Relaxed surfaces of Te5Ca6Sb2Mg2 (R-3m)

Miller indices refer to the conventional cell with roughly a = 4.5 Å, c = 77.6 Å. A slab's termination, or an adsorbate's site, needn't be the most stable one. Unless it was free, the lattice is the bulk crystal's, which may come from another functional.

A (1 0 -1 13) slab (24 Ca, 8 Mg, 8 Sb and 20 Te atoms), relaxed in r2SCAN+rVV10:
60
Lattice="4.5508 0 0 -2.2754 30.8773 0 0 0 27.0418" pbc="T T F"
Mg 0 11.608 7.639
Sb 2.275 13.149 7.877
Ca 0 15.481 8.267
Te 2.275 17.693 8.251
Te 2.275 22.125 8.497
Ca 0 19.908 8.607
Te 2.275 26.563 8.612
Te 0 0.134 8.708
Te 0 4.581 8.805
Sb 0 9.069 8.788
Ca 0 24.338 8.767
Ca 0 28.783 8.867
Ca 2.275 2.354 8.964
Ca 2.275 6.798 9.02
Mg 2.275 10.552 9.561
Mg 2.275 13.679 10.684
Sb 0 15.229 11.379
Ca 2.275 17.535 11.468
Te 0 19.764 11.703
Ca 2.275 22.004 11.702
Ca 2.275 26.476 11.807
Ca 0 0.067 11.904
Te 0 24.237 11.859
Ca 0 4.538 11.999
Te 0 28.707 11.957
Te 2.275 2.297 12.055
Te 2.275 6.774 12.14
Ca 0 9.013 12.125
Sb 2.275 11.279 12.305
Mg 0 12.794 12.929
Mg 0 15.904 14.113
Sb 2.275 17.418 14.736
Ca 0 19.685 14.916
Te 2.275 21.924 14.902
Ca 0 24.16 15.043
Te 2.275 26.4 14.986
Ca 0 28.631 15.138
Te 2.275 30.868 15.085
Ca 2.275 2.221 15.234
Te 0 4.461 15.183
Ca 2.275 6.694 15.34
Te 0 8.934 15.339
Ca 2.275 11.163 15.574
Sb 0 13.468 15.663
Mg 2.275 15.019 16.358
Mg 2.275 18.145 17.481
Ca 2.275 21.899 18.022
Ca 2.275 26.343 18.077
Te 0 24.116 18.237
Ca 2.275 30.792 18.175
Ca 0 4.359 18.275
Sb 0 19.629 18.254
Te 0 28.563 18.334
Te 2.275 2.134 18.43
Ca 0 8.79 18.435
Te 2.275 6.573 18.545
Te 2.275 11.004 18.791
Ca 0 13.217 18.775
Sb 2.275 15.548 19.165
Mg 0 17.089 19.403

A (1 0 -1 16) slab (48 Ca, 16 Mg, 16 Sb and 40 Te atoms), relaxed in r2SCAN+rVV10:
120
Lattice="9.1015 0 0 0 33.2198 0 0 0 27.2275" pbc="T T F"
Te 0 32.951 7.359
Te 4.551 28.865 7.735
Te 0 28.525 7.833
Ca 2.013 30.801 7.847
Ca 7.088 30.801 7.847
Te 0 24.313 8.023
Te 4.551 24.305 8.016
Mg 2.279 18.229 8.062
Mg 6.822 18.229 8.062
Sb 0 19.782 8.135
Sb 4.551 19.793 8.136
Ca 2.33 26.505 8.151
Ca 6.771 26.505 8.151
Ca 2.26 22.117 8.273
Ca 6.841 22.117 8.273
Sb 2.276 15.843 9.485
Sb 6.826 15.843 9.485
Ca 4.551 13.613 9.941
Te 2.279 11.42 9.97
Te 6.822 11.42 9.97
Ca 0 13.611 9.961
Mg 0 17.396 10.088
Mg 4.551 17.395 10.095
Te 2.275 7.019 10.273
Te 6.827 7.019 10.273
Ca 0 9.209 10.259
Ca 0 0.397 10.398
Ca 4.551 9.217 10.385
Te 2.302 2.603 10.519
Te 6.799 2.603 10.519
Ca 0 4.799 10.533
Ca 4.551 4.82 10.541
Ca 4.551 0.466 10.863
Mg 0 20.625 10.869
Mg 4.551 20.623 10.871
Te 2.317 31.324 10.862
Te 6.785 31.324 10.862
Ca 0 29.04 11.03
Ca 4.551 29.07 10.974
Ca 0 24.55 11.231
Te 2.288 26.798 11.223
Te 6.813 26.798 11.223
Ca 4.551 24.54 11.252
Sb 2.276 22.241 11.389
Sb 6.826 22.241 11.389
Sb 0 18.419 12.735
Sb 4.551 18.412 12.743
Ca 2.267 16.136 12.801
Ca 6.834 16.136 12.801
Te 0 13.914 13.066
Te 4.551 13.919 13.057
Ca 2.285 11.663 13.159
Ca 6.816 11.663 13.159
Mg 2.278 19.988 13.193
Mg 6.824 19.988 13.193
Te 0 9.454 13.325
Ca 2.294 7.216 13.503
Ca 6.808 7.216 13.503
Te 4.551 9.469 13.488
Te 0 4.994 13.605
Te 4.551 4.981 13.623
Te 0 0.505 13.739
Ca 2.257 2.758 13.724
Ca 6.845 2.758 13.724
Te 4.551 0.521 13.902
Mg 2.273 23.207 14.035
Mg 6.828 23.207 14.035
Ca 2.265 31.531 14.069
Ca 6.836 31.531 14.069
Te 0 29.275 14.17
Te 4.551 29.28 14.161
Ca 2.284 27.058 14.426
Ca 6.818 27.058 14.426
Sb 0 24.782 14.485
Sb 4.551 24.775 14.493
Sb 2.275 20.953 15.838
Sb 6.826 20.953 15.838
Te 2.263 16.396 16.004
Te 6.839 16.396 16.004
Ca 4.551 18.644 15.996
Ca 0 18.654 15.976
Ca 4.551 14.154 16.197
Ca 0 14.124 16.254
Ca 0 9.509 16.365
Te 2.234 11.871 16.365
Te 6.868 11.871 16.365
Mg 0 22.571 16.356
Mg 4.551 22.569 16.358
Ca 0 5.154 16.686
Ca 4.551 5.176 16.694
Te 2.248 7.372 16.708
Te 6.853 7.372 16.708
Ca 0 0.757 16.843
Ca 4.551 9.577 16.83
Ca 4.551 0.766 16.968
Te 2.276 2.956 16.954
Te 6.826 2.956 16.954
Mg 0 25.799 17.132
Mg 4.551 25.799 17.139
Ca 0 29.582 17.287
Ca 4.551 29.583 17.266
Te 2.272 31.775 17.257
Te 6.83 31.775 17.257
Sb 2.275 27.351 17.743
Sb 6.827 27.351 17.743
Ca 2.291 21.077 18.955
Ca 6.811 21.077 18.955
Ca 2.221 16.689 19.076
Ca 6.881 16.689 19.076
Sb 0 23.401 19.092
Sb 4.551 23.413 19.093
Te 0 18.889 19.211
Te 4.551 18.881 19.204
Mg 2.271 24.966 19.165
Mg 6.83 24.966 19.165
Ca 2.538 12.393 19.38
Ca 6.564 12.393 19.38
Te 4.551 14.67 19.395
Te 0 14.329 19.493
Te 4.551 10.244 19.869

A (1 0 -1 10) slab (36 Ca, 12 Mg, 12 Sb and 30 Te atoms), relaxed in r2SCAN+rVV10:
90
Lattice="9.1015 0 0 0 28.8848 0 0 0 25.5497" pbc="T T F"
Te 9.099 0.394 7.423
Ca 2.014 2.509 8.052
Ca 7.089 2.51 8.075
Te 4.549 4.427 8.107
Te 0.005 4.767 8.232
Mg 0 15.965 8.403
Mg 4.55 15.955 8.396
Ca 6.775 6.78 8.646
Ca 2.327 6.757 8.775
Te 0.004 8.922 8.817
Te 4.546 8.933 8.812
Sb 2.278 17.455 8.82
Sb 6.823 17.454 8.819
Ca 2.259 11.097 9.23
Ca 6.842 11.095 9.231
Sb 0 13.337 9.298
Sb 4.55 13.324 9.292
Ca 4.552 19.708 9.467
Ca 9.1 19.704 9.467
Te 2.27 21.872 9.689
Te 6.832 21.873 9.691
Mg 2.279 14.719 10.206
Mg 6.822 14.718 10.206
Ca 0.004 24.045 10.183
Ca 4.548 24.018 10.194
Te 6.798 26.213 10.347
Te 2.305 26.221 10.365
Ca 9.095 28.42 10.4
Ca 4.562 28.322 10.86
Te 2.316 1.765 11.034
Te 6.788 1.77 11.047
Ca 4.542 4.009 11.319
Ca 0.014 4.037 11.382
Te 6.814 6.234 11.661
Mg 2.276 17.687 11.671
Mg 6.826 17.687 11.67
Te 2.289 6.21 11.822
Ca 0.015 8.458 12.014
Ca 4.536 8.465 12.037
Te 2.274 10.685 12.304
Te 6.827 10.681 12.293
Sb -0.001 19.122 12.544
Sb 4.552 19.122 12.544
Ca 4.552 12.894 12.645
Ca 9.1 12.896 12.647
Ca 2.277 21.366 12.903
Ca 6.825 21.368 12.905
Sb 2.276 15.14 13.005
Sb 6.825 15.14 13.006
Te 0.001 23.577 13.246
Te 4.55 23.581 13.257
Ca 2.261 25.804 13.536
Ca 6.841 25.797 13.513
Te 9.088 28.052 13.728
Mg 0 16.575 13.879
Mg 4.551 16.575 13.88
Te 4.563 28.028 13.889
Ca 2.261 1.34 14.168
Ca 6.835 1.369 14.231
Te 4.589 3.608 14.503
Te 9.061 3.612 14.516
Ca 6.815 5.94 14.69
Ca 2.282 5.842 15.15
Te 4.579 8.05 15.203
Te 9.072 8.041 15.184
Mg 4.555 19.544 15.344
Mg 9.098 19.543 15.343
Ca 2.272 10.217 15.367
Ca 6.829 10.245 15.355
Te 0.005 12.39 15.861
Te 4.545 12.389 15.859
Ca 2.276 14.558 16.083
Ca 6.825 14.554 16.083
Sb 2.276 20.925 16.252
Sb 6.827 20.938 16.257
Ca 0.016 23.165 16.32
Ca 4.535 23.167 16.318
Sb 4.554 16.809 16.731
Sb 9.099 16.807 16.73
Te 2.272 25.34 16.733
Te 6.831 25.329 16.737
Ca 9.05 27.505 16.774
Ca 4.602 27.482 16.904
Mg 2.275 18.297 17.146
Mg 6.827 18.307 17.153
Te 2.27 0.61 17.318
Te 6.828 0.95 17.443
Ca 0.262 2.868 17.498
Ca 4.288 2.867 17.475
Te 2.277 4.983 18.127
